Relaxed point defects in NbHf3Sn4Fe4 (P-43m)

Each is one defect in a periodic cell, named by the atoms that it adds and removes. Nearby atoms may have rearranged, and its site needn't be the most stable one. Unless it was free, the lattice is the bulk crystal's, which may come from another functional.

One interstitial H atom (Fe4HHf3NbSn4, net moment 6 μB), relaxed in r2SCAN with the lattice free:
13
Lattice="6.1948 0.0199 -0.0011 0.0199 6.1948 -0.0011 -0.0012 -0.0011 6.1344" pbc="T T T"
Fe 1.457 1.499 1.438
Fe 4.646 4.687 1.502
Sn 0.015 0.057 3.048
Sn 2.966 3.007 3.05
Hf 6.121 3.117 3.027
Hf 3.075 6.162 3.027
H 4.604 4.645 3.058
Fe 4.623 1.508 4.606
Fe 1.467 4.665 4.606
Hf 3.07 3.111 6.122
Sn 6.144 3.099 6.104
Sn 3.058 6.186 6.104
Nb 6.129 6.171 6.115
